Relaxed structures from a DFT study of gaseous B(NH2); name: amidoboron

They can include metastable forms and fragments. An ion may have rearranged or come apart. Learned potentials proposed many of the starting structures.

The neutral form of B(NH2) (1 B, 2 H and 1 N atoms, singlet), relaxed in ωB97X-D3(BJ):
4
pbc="F F F"
B -0.664 -0.684 0.892
N 0.036 0.037 -0.049
H 0.742 -0.379 -0.642
H -0.114 1.026 -0.202

The cation of B(NH2) (1 B, 2 H and 1 N atoms, charge +1, doublet), relaxed in ωB97X-D3(BJ):
4
pbc="F F F"
B -0.633 -0.673 0.866
N 0.026 0.028 -0.035
H 0.739 -0.38 -0.643
H -0.132 1.026 -0.188
